Relaxed structures from a DFT study of a neutral Si atom on Ga's site in clean GaAs(001)-β2(2×4)

They can include metastable forms and reference structures, such as a clean host or a free molecule. Learned potentials proposed many of the starting structures, and made any amorphous part.

A slab (As88Ga75H24Si, net moment 1 μB), relaxed in r2SCAN+rVV10 with the first 56 atoms held:
188
Lattice="15.9741 0 0 0 15.9741 0 0 0 27.5" pbc="T T F"
H 0.833 0 6
H 3.16 0 6
H 7.154 0 6
H 8.82 0 6
H 11.147 0 6
H 15.141 0 6
H 3.16 3.994 6
H 4.827 3.994 6
H 7.154 3.994 6
H 11.147 3.994 6
H 12.814 3.994 6
H 15.141 3.994 6
H 0.833 7.987 6
H 3.16 7.987 6
H 7.154 7.987 6
H 8.82 7.987 6
H 11.147 7.987 6
H 15.141 7.987 6
H 3.16 11.981 6
H 4.827 11.981 6
H 7.154 11.981 6
H 11.147 11.981 6
H 12.814 11.981 6
H 15.141 11.981 6
As 1.997 0 6.994
As 5.99 0 6.994
As 9.984 0 6.994
As 13.977 0 6.994
As 1.997 3.994 6.994
As 5.99 3.994 6.994
As 9.984 3.994 6.994
As 13.977 3.994 6.994
As 1.997 7.987 6.994
As 5.99 7.987 6.994
As 9.984 7.987 6.994
As 13.977 7.987 6.994
As 1.997 11.981 6.994
As 5.99 11.981 6.994
As 9.984 11.981 6.994
As 13.977 11.981 6.994
Ga 1.997 1.997 8.406
Ga 5.99 1.997 8.406
Ga 9.984 1.997 8.406
Ga 13.977 1.997 8.406
Ga 1.997 5.99 8.406
Ga 5.99 5.99 8.406
Ga 9.984 5.99 8.406
Ga 13.977 5.99 8.406
Ga 1.997 9.984 8.406
Ga 5.99 9.984 8.406
Ga 9.984 9.984 8.406
Ga 13.977 9.984 8.406
Ga 1.997 13.977 8.406
Ga 5.99 13.977 8.406
Ga 9.984 13.977 8.406
Ga 13.977 13.977 8.406
As 0.02 2.02 9.822
As 4.008 1.956 9.829
As 8.013 2.024 9.83
As 12.001 1.951 9.822
As 0.02 5.965 9.812
As 4.015 6.033 9.808
As 8.004 5.96 9.809
As 11.999 6.036 9.812
As 4.008 9.944 9.829
As 12.001 9.941 9.822
As 0.02 10.008 9.822
As 8.013 10.011 9.83
As 8.004 13.946 9.808
As 0.022 13.952 9.813
As 4.015 14.019 9.808
As 11.998 14.023 9.812
Ga 0.096 3.998 11.24
Ga 4.039 4.008 11.184
Ga 12.037 3.999 11.173
Ga 0.045 7.98 11.222
Ga 8.053 7.972 11.215
Ga 0.102 11.986 11.242
Ga 4.038 11.996 11.185
Ga 12.035 11.988 11.175
Ga 0.05 15.967 11.224
Ga 8.049 15.958 11.214
Ga 8.107 4.007 11.253
Ga 4.093 7.974 11.28
Ga 12.089 7.983 11.286
Ga 8.103 11.994 11.253
Ga 4.092 15.959 11.28
Ga 12.087 15.967 11.287
As 2.075 4.026 12.64
As 6.055 3.99 12.586
As 10.096 4.025 12.645
As 14.038 4.012 12.587
As 2.079 12.016 12.648
As 6.054 11.979 12.589
As 10.091 12.013 12.647
As 14.041 11.997 12.584
As 2.058 7.958 12.651
As 6.087 7.985 12.678
As 10.052 7.955 12.656
As 14.069 7.966 12.703
As 2.062 15.945 12.658
As 10.047 15.943 12.657
As 6.084 15.969 12.679
As 14.071 15.951 12.699
Ga 2.1 2.017 13.999
Ga 6.074 2.028 14.041
Ga 10.031 2.013 14.002
Ga 14.044 2.041 14.018
Ga 6.078 5.951 14.033
Ga 2.096 9.999 13.997
Ga 6.073 10.016 14.043
Ga 10.033 9.999 14.001
Ga 14.044 10.032 14.021
Ga 6.069 13.938 14.04
Ga 14.036 5.936 14.1
Ga 1.99 5.974 14.122
Ga 10.148 5.972 14.134
Ga 14.053 13.921 14.093
Ga 2.007 13.963 14.137
Ga 10.128 13.961 14.134
As 0.114 2.04 15.364
As 12.013 2.03 15.373
As 4.078 2.054 15.445
As 4.063 5.938 15.432
As 8.079 5.923 15.444
As 0.114 10.037 15.368
As 4.073 10.036 15.444
As 12.012 10.016 15.376
As 8.059 2.069 15.451
As 8.062 10.031 15.452
As 4.07 13.93 15.46
As 8.065 13.916 15.459
As 12.128 5.957 15.628
As 15.972 5.952 15.602
As 0.006 13.94 15.608
As 12.129 13.941 15.603
Ga 8.087 0.009 16.737
Ga 4.029 7.978 16.73
Ga 8.149 7.962 16.746
Ga 4.06 0.01 16.757
Ga 12.304 0.112 16.826
Ga 15.8 0.121 16.823
Ga 15.775 8.11 16.809
Ga 12.259 8.116 16.862
Ga 12.173 3.85 17.002
Ga 15.862 3.864 16.968
Ga 4.109 4.011 16.95
Ga 8.08 4.016 16.986
Ga 12.212 11.853 16.976
Ga 15.883 11.858 16.987
Ga 4.118 11.981 16.964
Ga 8.03 11.972 16.969
As 6.079 7.999 18.045
As 1.964 0.009 18.096
As 6.076 0.054 18.086
As 10.168 7.932 18.135
As 1.941 8.002 18.08
As 10.173 15.961 18.087
As 14.055 0.702 18.439
As 2.062 3.957 18.373
As 10.069 3.994 18.428
As 14.05 8.696 18.441
As 2.08 11.967 18.408
As 10.062 11.953 18.412
As 14.044 3.228 18.496
As 6.08 4.057 18.511
As 14.048 11.221 18.501
As 6.07 11.988 18.504
Ga 9.49 1.855 19.429
Ga 2.628 6.104 19.376
Ga 9.459 9.805 19.446
Ga 9.474 14.103 19.444
Ga 2.683 1.847 19.469
Ga 2.683 9.83 19.458
Ga 2.67 14.119 19.451
Si 6.107 6.258 19.623
Ga 6.078 9.779 19.745
Ga 6.076 14.22 19.729
Ga 6.086 1.808 19.796
Ga 9.945 6.115 19.805
As 4.214 6.662 21.094
As 7.912 6.683 21.139
As 8.058 1.258 21.248
As 4.143 9.173 21.227
As 7.99 9.192 21.237
As 4.127 14.722 21.244
As 8.024 14.723 21.238
As 4.12 1.258 21.273

A slab (As88Ga75H24Si, net moment 1 μB), relaxed in r2SCAN+rVV10 with the first 56 atoms held:
188
Lattice="15.9741 0 0 0 15.9741 0 0 0 27.5" pbc="T T F"
H 0.833 0 6
H 3.16 0 6
H 7.154 0 6
H 8.82 0 6
H 11.147 0 6
H 15.141 0 6
H 3.16 3.994 6
H 4.827 3.994 6
H 7.154 3.994 6
H 11.147 3.994 6
H 12.814 3.994 6
H 15.141 3.994 6
H 0.833 7.987 6
H 3.16 7.987 6
H 7.154 7.987 6
H 8.82 7.987 6
H 11.147 7.987 6
H 15.141 7.987 6
H 3.16 11.981 6
H 4.827 11.981 6
H 7.154 11.981 6
H 11.147 11.981 6
H 12.814 11.981 6
H 15.141 11.981 6
As 1.997 0 6.994
As 5.99 0 6.994
As 9.984 0 6.994
As 13.977 0 6.994
As 1.997 3.994 6.994
As 5.99 3.994 6.994
As 9.984 3.994 6.994
As 13.977 3.994 6.994
As 1.997 7.987 6.994
As 5.99 7.987 6.994
As 9.984 7.987 6.994
As 13.977 7.987 6.994
As 1.997 11.981 6.994
As 5.99 11.981 6.994
As 9.984 11.981 6.994
As 13.977 11.981 6.994
Ga 1.997 1.997 8.406
Ga 5.99 1.997 8.406
Ga 9.984 1.997 8.406
Ga 13.977 1.997 8.406
Ga 1.997 5.99 8.406
Ga 5.99 5.99 8.406
Ga 9.984 5.99 8.406
Ga 13.977 5.99 8.406
Ga 1.997 9.984 8.406
Ga 5.99 9.984 8.406
Ga 9.984 9.984 8.406
Ga 13.977 9.984 8.406
Ga 1.997 13.977 8.406
Ga 5.99 13.977 8.406
Ga 9.984 13.977 8.406
Ga 13.977 13.977 8.406
As 0.02 2.019 9.822
As 4.008 1.957 9.829
As 8.013 2.024 9.83
As 12.001 1.952 9.822
As 0.02 5.964 9.812
As 4.015 6.033 9.808
As 8.004 5.96 9.809
As 11.999 6.037 9.812
As 4.008 9.944 9.829
As 12 9.94 9.823
As 0.02 10.008 9.822
As 8.013 10.012 9.83
As 8.004 13.946 9.808
As 0.021 13.95 9.812
As 4.015 14.02 9.808
As 11.998 14.024 9.812
Ga 0.101 3.997 11.24
Ga 4.033 4.009 11.185
Ga 12.042 4 11.172
Ga 0.05 7.981 11.222
Ga 8.047 7.972 11.214
Ga 0.104 11.985 11.243
Ga 4.037 11.996 11.185
Ga 12.037 11.988 11.174
Ga 0.052 15.965 11.223
Ga 8.048 15.957 11.214
Ga 8.101 4.007 11.252
Ga 4.087 7.974 11.28
Ga 12.094 7.982 11.287
Ga 8.101 11.994 11.253
Ga 4.091 15.96 11.28
Ga 12.089 15.969 11.288
As 2.074 4.026 12.645
As 6.052 3.99 12.586
As 10.095 4.025 12.64
As 14.042 4.011 12.587
As 2.079 12.013 12.647
As 6.053 11.979 12.589
As 10.091 12.015 12.648
As 14.04 11.997 12.584
As 2.057 7.956 12.656
As 6.082 7.985 12.678
As 10.051 7.957 12.652
As 14.073 7.966 12.703
As 2.062 15.944 12.657
As 10.046 15.945 12.658
As 6.085 15.969 12.679
As 14.072 15.951 12.699
Ga 2.1 2.013 14.002
Ga 6.056 2.028 14.041
Ga 10.032 2.017 13.998
Ga 14.059 2.041 14.018
Ga 6.053 5.952 14.033
Ga 2.098 9.999 14.001
Ga 6.056 10.016 14.043
Ga 10.035 9.999 13.996
Ga 14.059 10.032 14.021
Ga 6.062 13.938 14.04
Ga 14.069 5.935 14.1
Ga 1.984 5.973 14.134
Ga 10.142 5.973 14.122
Ga 14.053 13.921 14.093
Ga 2.005 13.962 14.134
Ga 10.126 13.963 14.136
As 0.118 2.046 15.372
As 12.017 2.024 15.365
As 8.054 2.065 15.445
As 4.054 5.933 15.445
As 8.07 5.928 15.431
As 0.119 10.031 15.375
As 8.058 10.046 15.443
As 12.017 10.021 15.37
As 4.073 2.06 15.452
As 4.069 10.02 15.454
As 4.068 13.926 15.46
As 8.062 13.921 15.459
As 0.005 5.952 15.627
As 12.135 5.957 15.603
As 0.003 13.936 15.603
As 12.126 13.944 15.609
Ga 4.047 0.009 16.749
Ga 8.074 0.01 16.745
Ga 8.102 7.977 16.717
Ga 12.309 0.116 16.834
Ga 15.806 0.116 16.815
Ga 3.983 7.962 16.759
Ga 12.333 8.106 16.82
Ga 15.848 8.12 16.851
Ga 12.248 3.859 16.959
Ga 15.936 3.854 17.011
Ga 4.055 4.016 16.978
Ga 8.026 4.012 16.959
Ga 12.225 11.854 16.977
Ga 15.896 11.857 16.985
Ga 4.105 11.973 16.96
Ga 8.018 11.981 16.972
As 6.059 8 18.045
As 10.165 0.007 18.093
As 6.063 0.054 18.086
As 1.959 7.932 18.138
As 10.186 8.001 18.075
As 1.956 15.963 18.09
As 14.061 0.703 18.438
As 2.07 3.996 18.427
As 10.078 3.955 18.375
As 14.064 8.696 18.442
As 2.076 11.955 18.409
As 10.058 11.966 18.41
As 14.061 3.227 18.497
As 6.052 4.057 18.512
As 14.055 11.221 18.501
As 6.062 11.988 18.504
Ga 2.646 1.856 19.429
Ga 9.5 6.103 19.372
Ga 2.675 9.806 19.444
Ga 2.661 14.104 19.443
Ga 9.452 1.846 19.468
Ga 9.452 9.829 19.457
Ga 9.465 14.118 19.452
Si 6.028 6.259 19.623
Ga 6.058 9.78 19.745
Ga 6.062 14.22 19.729
Ga 6.052 1.808 19.797
Ga 2.183 6.114 19.808
As 4.219 6.684 21.134
As 7.922 6.664 21.094
As 4.08 1.258 21.246
As 4.145 9.192 21.234
As 7.993 9.175 21.229
As 4.113 14.724 21.235
As 8.009 14.722 21.246
As 8.017 1.257 21.274

A slab (As88Ga75H24Si, net moment 1 μB), relaxed in r2SCAN+rVV10 with the first 56 atoms held:
188
Lattice="15.9741 0 0 0 15.9741 0 0 0 27.5" pbc="T T F"
H 0.833 0 6
H 3.16 0 6
H 7.154 0 6
H 8.82 0 6
H 11.147 0 6
H 15.141 0 6
H 3.16 3.994 6
H 4.827 3.994 6
H 7.154 3.994 6
H 11.147 3.994 6
H 12.814 3.994 6
H 15.141 3.994 6
H 0.833 7.987 6
H 3.16 7.987 6
H 7.154 7.987 6
H 8.82 7.987 6
H 11.147 7.987 6
H 15.141 7.987 6
H 3.16 11.981 6
H 4.827 11.981 6
H 7.154 11.981 6
H 11.147 11.981 6
H 12.814 11.981 6
H 15.141 11.981 6
As 1.997 0 6.994
As 5.99 0 6.994
As 9.984 0 6.994
As 13.977 0 6.994
As 1.997 3.994 6.994
As 5.99 3.994 6.994
As 9.984 3.994 6.994
As 13.977 3.994 6.994
As 1.997 7.987 6.994
As 5.99 7.987 6.994
As 9.984 7.987 6.994
As 13.977 7.987 6.994
As 1.997 11.981 6.994
As 5.99 11.981 6.994
As 9.984 11.981 6.994
As 13.977 11.981 6.994
Ga 1.997 1.997 8.406
Ga 5.99 1.997 8.406
Ga 9.984 1.997 8.406
Ga 13.977 1.997 8.406
Ga 1.997 5.99 8.406
Ga 5.99 5.99 8.406
Ga 9.984 5.99 8.406
Ga 13.977 5.99 8.406
Ga 1.997 9.984 8.406
Ga 5.99 9.984 8.406
Ga 9.984 9.984 8.406
Ga 13.977 9.984 8.406
Ga 1.997 13.977 8.406
Ga 5.99 13.977 8.406
Ga 9.984 13.977 8.406
Ga 13.977 13.977 8.406
As 0.022 2.02 9.823
As 4.007 1.957 9.829
As 8.013 2.024 9.829
As 12 1.953 9.823
As 0.021 5.964 9.812
As 4.015 6.032 9.809
As 8.004 5.959 9.809
As 11.999 6.035 9.811
As 4.008 9.943 9.829
As 12.001 9.94 9.823
As 0.02 10.007 9.823
As 8.013 10.011 9.83
As 8.004 13.946 9.809
As 0.02 13.952 9.812
As 4.015 14.02 9.808
As 11.999 14.025 9.811
Ga 0.103 3.998 11.242
Ga 4.038 4.008 11.186
Ga 12.035 4 11.175
Ga 0.045 7.979 11.222
Ga 8.053 7.971 11.215
Ga 0.096 11.986 11.24
Ga 4.038 11.995 11.184
Ga 12.037 11.989 11.172
Ga 0.051 15.966 11.224
Ga 8.049 15.959 11.215
Ga 8.102 4.006 11.253
Ga 4.093 7.973 11.28
Ga 12.09 7.979 11.286
Ga 8.106 11.993 11.253
Ga 4.092 15.961 11.28
Ga 12.087 15.969 11.288
As 2.079 4.025 12.648
As 6.054 3.994 12.589
As 10.091 4.026 12.647
As 14.041 4.014 12.583
As 2.075 12.015 12.64
As 6.055 11.982 12.586
As 10.096 12.014 12.644
As 14.037 12 12.587
As 2.058 7.95 12.651
As 6.087 7.982 12.679
As 10.052 7.951 12.655
As 14.069 7.971 12.703
As 2.062 15.937 12.658
As 10.047 15.937 12.657
As 6.084 15.971 12.679
As 14.071 15.96 12.698
Ga 2.1 2.008 13.998
Ga 6.068 2.03 14.041
Ga 10.034 2.009 13.995
Ga 14.053 2.049 14.02
Ga 6.075 5.953 14.044
Ga 2.083 9.997 13.982
Ga 6.076 10.017 14.034
Ga 10.053 9.997 13.993
Ga 14.036 10.035 14.028
Ga 6.075 13.94 14.041
Ga 14.045 5.937 14.092
Ga 2.002 5.972 14.136
Ga 10.127 5.971 14.139
Ga 14.045 13.931 14.09
Ga 2.006 13.954 14.138
Ga 10.125 13.956 14.141
As 0.12 2.049 15.373
As 4.073 2.038 15.445
As 12.016 2.038 15.369
As 8.062 2.052 15.443
As 0.111 10.036 15.366
As 4.064 10.03 15.418
As 8.075 10.045 15.428
As 12.013 10.022 15.394
As 4.071 5.932 15.46
As 8.066 5.938 15.469
As 4.075 13.913 15.461
As 8.062 13.897 15.467
As 0 5.954 15.605
As 12.127 5.962 15.608
As 0 13.946 15.601
As 12.128 13.948 15.605
Ga 4.028 7.998 16.732
Ga 8.15 8.014 16.748
Ga 8.086 15.966 16.737
Ga 12.302 0.122 16.823
Ga 15.802 0.124 16.822
Ga 15.772 8.112 16.812
Ga 4.06 15.965 16.756
Ga 12.266 8.096 16.86
Ga 12.212 3.872 16.975
Ga 15.885 3.874 16.986
Ga 4.118 3.98 16.964
Ga 8.031 3.988 16.969
Ga 8.081 11.944 16.986
Ga 12.177 11.872 17.002
Ga 15.857 11.864 16.97
Ga 4.107 11.95 16.951
As 6.079 7.977 18.045
As 1.965 0.018 18.096
As 10.172 0.036 18.085
As 1.939 8 18.081
As 10.169 8.068 18.137
As 6.076 15.924 18.086
As 14.054 0.708 18.437
As 2.081 3.981 18.409
As 10.064 3.992 18.411
As 14.047 8.699 18.444
As 10.068 11.95 18.43
As 2.059 11.991 18.374
As 14.048 3.233 18.498
As 6.071 3.964 18.504
As 14.04 11.225 18.5
As 6.079 11.896 18.51
Ga 2.666 6.14 19.428
Ga 9.481 6.163 19.415
Ga 2.648 9.866 19.407
Ga 2.667 14.122 19.439
Ga 9.51 14.112 19.399
Ga 2.689 1.851 19.48
Ga 9.458 1.864 19.473
Si 6.11 9.702 19.637
Ga 6.077 1.74 19.746
Ga 6.08 6.179 19.728
Ga 9.933 9.854 19.831
Ga 6.087 14.151 19.779
As 4.226 9.281 21.117
As 4.138 6.769 21.204
As 8.001 6.753 21.211
As 7.908 9.261 21.158
As 4.113 14.686 21.249
As 8.067 14.684 21.223
As 4.136 1.222 21.266
As 8.018 1.219 21.26

A slab (As88Ga75H24Si, net moment 1 μB), relaxed in r2SCAN+rVV10 with the first 56 atoms held:
188
Lattice="15.9741 0 0 0 15.9741 0 0 0 27.5" pbc="T T F"
H 0.833 0 6
H 3.16 0 6
H 7.154 0 6
H 8.82 0 6
H 11.147 0 6
H 15.141 0 6
H 3.16 3.994 6
H 4.827 3.994 6
H 7.154 3.994 6
H 11.147 3.994 6
H 12.814 3.994 6
H 15.141 3.994 6
H 0.833 7.987 6
H 3.16 7.987 6
H 7.154 7.987 6
H 8.82 7.987 6
H 11.147 7.987 6
H 15.141 7.987 6
H 3.16 11.981 6
H 4.827 11.981 6
H 7.154 11.981 6
H 11.147 11.981 6
H 12.814 11.981 6
H 15.141 11.981 6
As 1.997 0 6.994
As 5.99 0 6.994
As 9.984 0 6.994
As 13.977 0 6.994
As 1.997 3.994 6.994
As 5.99 3.994 6.994
As 9.984 3.994 6.994
As 13.977 3.994 6.994
As 1.997 7.987 6.994
As 5.99 7.987 6.994
As 9.984 7.987 6.994
As 13.977 7.987 6.994
As 1.997 11.981 6.994
As 5.99 11.981 6.994
As 9.984 11.981 6.994
As 13.977 11.981 6.994
Ga 1.997 1.997 8.406
Ga 5.99 1.997 8.406
Ga 9.984 1.997 8.406
Ga 13.977 1.997 8.406
Ga 1.997 5.99 8.406
Ga 5.99 5.99 8.406
Ga 9.984 5.99 8.406
Ga 13.977 5.99 8.406
Ga 1.997 9.984 8.406
Ga 5.99 9.984 8.406
Ga 9.984 9.984 8.406
Ga 13.977 9.984 8.406
Ga 1.997 13.977 8.406
Ga 5.99 13.977 8.406
Ga 9.984 13.977 8.406
Ga 13.977 13.977 8.406
As 0.02 2.019 9.823
As 4.007 1.956 9.828
As 8.014 2.024 9.83
As 12.001 1.952 9.822
As 0.02 5.964 9.812
As 4.015 6.033 9.808
As 8.004 5.96 9.809
As 12 6.036 9.812
As 4.007 9.944 9.829
As 12.001 9.94 9.823
As 0.019 10.008 9.823
As 8.014 10.012 9.83
As 0.019 13.95 9.813
As 8.005 13.947 9.809
As 4.014 14.021 9.807
As 12 14.023 9.812
Ga 0.102 3.997 11.24
Ga 4.037 4.008 11.184
Ga 12.039 4 11.173
Ga 0.049 7.98 11.223
Ga 8.048 7.972 11.214
Ga 0.098 11.985 11.245
Ga 4.034 11.998 11.182
Ga 12.038 11.988 11.174
Ga 0.05 15.965 11.224
Ga 8.05 15.958 11.215
Ga 8.102 4.006 11.252
Ga 4.092 7.974 11.28
Ga 12.09 7.981 11.286
Ga 8.102 11.994 11.253
Ga 4.092 15.96 11.28
Ga 12.092 15.968 11.287
As 2.077 4.026 12.644
As 6.053 3.991 12.586
As 10.096 4.022 12.642
As 14.042 4.01 12.586
As 2.075 12.013 12.645
As 6.05 11.986 12.583
As 10.096 12.014 12.644
As 14.037 11.998 12.594
As 2.059 7.954 12.655
As 6.084 7.985 12.679
As 10.05 7.955 12.653
As 14.071 7.969 12.703
As 2.06 15.94 12.655
As 10.052 15.94 12.654
As 6.085 15.971 12.678
As 14.072 15.955 12.705
Ga 2.1 2.011 13.994
Ga 6.068 2.029 14.04
Ga 10.03 2.009 13.996
Ga 14.053 2.045 14.025
Ga 6.067 5.951 14.037
Ga 2.094 9.998 13.995
Ga 6.056 10.024 14.032
Ga 10.029 9.999 13.993
Ga 14.045 10.029 14.03
Ga 6.067 13.941 14.041
Ga 14.06 5.936 14.092
Ga 2.007 5.971 14.133
Ga 10.123 5.971 14.127
Ga 14.051 13.925 14.101
Ga 2.006 13.959 14.135
Ga 10.129 13.96 14.134
As 0.121 2.047 15.373
As 4.071 2.045 15.439
As 12.011 2.033 15.376
As 8.063 2.063 15.438
As 0.116 10.033 15.375
As 4.065 10.033 15.439
As 12.002 10.01 15.384
As 8.052 10.059 15.427
As 4.068 5.935 15.455
As 8.068 5.922 15.45
As 4.068 13.923 15.457
As 8.069 13.919 15.457
As 0.009 5.953 15.609
As 12.13 5.953 15.599
As 0.007 13.941 15.61
As 12.125 13.947 15.615
Ga 4.058 0.002 16.75
Ga 8.077 0.011 16.733
Ga 4.052 7.988 16.747
Ga 8.066 7.996 16.712
Ga 12.302 0.122 16.841
Ga 15.81 0.122 16.825
Ga 12.322 8.087 16.832
Ga 15.81 8.108 16.827
Ga 12.245 3.871 16.975
Ga 15.905 3.87 16.99
Ga 4.127 3.986 16.96
Ga 8.036 3.999 16.987
Ga 12.215 11.853 16.982
Ga 15.893 11.858 16.988
Ga 4.121 11.973 16.962
Ga 8.014 11.979 16.967
As 1.968 0.016 18.097
As 6.072 0.001 18.081
As 10.159 0.036 18.095
As 1.966 8.003 18.1
As 6.066 7.98 18.077
As 10.148 7.992 18.079
As 14.063 0.707 18.443
As 2.09 3.982 18.404
As 10.083 4.007 18.427
As 14.061 8.691 18.447
As 2.081 11.969 18.4
As 10.054 11.97 18.405
As 14.066 3.232 18.506
As 6.071 3.981 18.511
As 14.052 11.217 18.501
As 6.069 11.968 18.511
Si 9.163 6.133 19.114
Ga 2.664 14.118 19.443
Ga 9.466 14.131 19.438
Ga 2.683 1.854 19.476
Ga 9.467 1.87 19.505
Ga 2.66 6.134 19.453
Ga 2.68 9.846 19.474
Ga 9.465 9.837 19.488
Ga 6.067 1.776 19.745
Ga 6.048 6.191 19.737
Ga 6.069 9.753 19.737
Ga 6.069 14.184 19.73
As 8.094 6.671 21.137
As 4.121 14.702 21.238
As 8.015 14.708 21.242
As 4.129 1.235 21.264
As 7.999 1.241 21.274
As 4.104 6.728 21.252
As 4.131 9.235 21.262
As 8.018 9.169 21.255

A slab (As88Ga75H24Si, net moment 1 μB), relaxed in r2SCAN+rVV10 with the first 56 atoms held:
188
Lattice="15.9741 0 0 0 15.9741 0 0 0 27.5" pbc="T T F"
H 0.833 0 6
H 3.16 0 6
H 7.154 0 6
H 8.82 0 6
H 11.147 0 6
H 15.141 0 6
H 3.16 3.994 6
H 4.827 3.994 6
H 7.154 3.994 6
H 11.147 3.994 6
H 12.814 3.994 6
H 15.141 3.994 6
H 0.833 7.987 6
H 3.16 7.987 6
H 7.154 7.987 6
H 8.82 7.987 6
H 11.147 7.987 6
H 15.141 7.987 6
H 3.16 11.981 6
H 4.827 11.981 6
H 7.154 11.981 6
H 11.147 11.981 6
H 12.814 11.981 6
H 15.141 11.981 6
As 1.997 0 6.994
As 5.99 0 6.994
As 9.984 0 6.994
As 13.977 0 6.994
As 1.997 3.994 6.994
As 5.99 3.994 6.994
As 9.984 3.994 6.994
As 13.977 3.994 6.994
As 1.997 7.987 6.994
As 5.99 7.987 6.994
As 9.984 7.987 6.994
As 13.977 7.987 6.994
As 1.997 11.981 6.994
As 5.99 11.981 6.994
As 9.984 11.981 6.994
As 13.977 11.981 6.994
Ga 1.997 1.997 8.406
Ga 5.99 1.997 8.406
Ga 9.984 1.997 8.406
Ga 13.977 1.997 8.406
Ga 1.997 5.99 8.406
Ga 5.99 5.99 8.406
Ga 9.984 5.99 8.406
Ga 13.977 5.99 8.406
Ga 1.997 9.984 8.406
Ga 5.99 9.984 8.406
Ga 9.984 9.984 8.406
Ga 13.977 9.984 8.406
Ga 1.997 13.977 8.406
Ga 5.99 13.977 8.406
Ga 9.984 13.977 8.406
Ga 13.977 13.977 8.406
As 0.019 2.022 9.824
As 4.006 1.955 9.827
As 8.014 2.024 9.83
As 12.001 1.953 9.823
As 0.02 5.963 9.812
As 4.015 6.032 9.808
As 8.004 5.959 9.809
As 12 6.036 9.812
As 4.007 9.943 9.828
As 12.001 9.94 9.823
As 0.02 10.008 9.823
As 8.014 10.011 9.83
As 8.004 13.947 9.809
As 0.02 13.953 9.812
As 4.015 14.02 9.808
As 12 14.024 9.811
Ga 0.097 3.999 11.245
Ga 4.034 4.006 11.182
Ga 12.038 4 11.174
Ga 0.05 7.979 11.222
Ga 8.049 7.971 11.215
Ga 0.102 11.987 11.24
Ga 4.037 11.996 11.184
Ga 12.039 11.989 11.173
Ga 0.049 15.968 11.224
Ga 8.049 15.958 11.215
Ga 8.102 4.006 11.253
Ga 4.092 7.973 11.279
Ga 12.091 7.981 11.286
Ga 8.103 11.994 11.253
Ga 4.091 15.96 11.279
Ga 12.091 15.969 11.287
As 2.074 4.026 12.644
As 6.05 3.987 12.583
As 10.095 4.025 12.644
As 14.036 4.014 12.594
As 2.077 12.014 12.644
As 6.053 11.981 12.586
As 10.096 12.015 12.643
As 14.042 12.001 12.586
As 2.059 7.954 12.654
As 6.084 7.982 12.679
As 10.051 7.953 12.655
As 14.072 7.968 12.702
As 2.059 15.942 12.655
As 10.052 15.941 12.654
As 6.084 15.97 12.678
As 14.071 15.956 12.705
Ga 2.098 2.012 13.996
Ga 6.066 2.027 14.041
Ga 10.034 2.011 13.995
Ga 14.05 2.045 14.028
Ga 6.057 5.945 14.032
Ga 2.101 9.999 13.993
Ga 6.067 10.018 14.037
Ga 10.033 10 13.991
Ga 14.059 10.034 14.019
Ga 6.068 13.94 14.039
Ga 14.046 5.942 14.103
Ga 2.001 5.972 14.133
Ga 10.123 5.971 14.132
Ga 14.053 13.925 14.098
Ga 2.006 13.96 14.133
Ga 10.124 13.961 14.133
As 0.119 2.046 15.375
As 4.07 2.045 15.442
As 8.065 2.05 15.441
As 12.01 2.032 15.38
As 8.056 5.91 15.442
As 0.123 10.033 15.373
As 4.071 10.033 15.439
As 8.065 10.047 15.434
As 12.019 10.027 15.367
As 4.063 5.935 15.455
As 4.068 13.923 15.454
As 8.066 13.908 15.453
As 0.003 5.954 15.61
As 12.116 5.967 15.62
As 0.008 13.941 15.609
As 12.125 13.947 15.611
Ga 4.051 7.987 16.747
Ga 8.065 7.981 16.71
Ga 8.076 15.966 16.733
Ga 4.057 0 16.75
Ga 12.301 0.117 16.842
Ga 15.808 0.122 16.827
Ga 12.321 8.124 16.834
Ga 15.81 8.11 16.826
Ga 12.216 3.87 16.983
Ga 15.893 3.871 16.988
Ga 4.121 3.988 16.962
Ga 8.014 3.983 16.967
Ga 12.249 11.854 16.977
Ga 15.905 11.858 16.988
Ga 4.127 11.975 16.96
Ga 8.035 11.965 16.984
As 1.966 0.011 18.097
As 6.071 0.002 18.082
As 1.965 7.997 18.099
As 6.067 7.996 18.075
As 10.149 8.009 18.076
As 10.159 15.964 18.096
As 14.059 0.708 18.444
As 2.081 3.977 18.4
As 10.054 3.976 18.405
As 10.082 11.939 18.424
As 2.09 11.965 18.402
As 14.053 3.234 18.503
As 6.069 3.985 18.511
As 14.067 8.699 18.451
As 14.071 11.22 18.508
As 6.072 11.973 18.508
Si 9.148 9.836 19.139
Ga 2.662 6.124 19.445
Ga 2.664 14.116 19.446
Ga 9.449 1.838 19.469
Ga 2.682 1.852 19.473
Ga 9.484 6.133 19.459
Ga 2.677 9.836 19.48
Ga 9.482 14.099 19.479
Ga 6.068 1.776 19.747
Ga 6.068 6.207 19.72
Ga 6.049 9.77 19.748
Ga 6.066 14.183 19.728
As 4.124 6.71 21.237
As 8.026 6.775 21.231
As 8.088 9.275 21.156
As 4.12 14.708 21.24
As 4.128 1.241 21.262
As 8.007 1.236 21.266
As 4.113 9.217 21.272
As 8.004 14.702 21.253
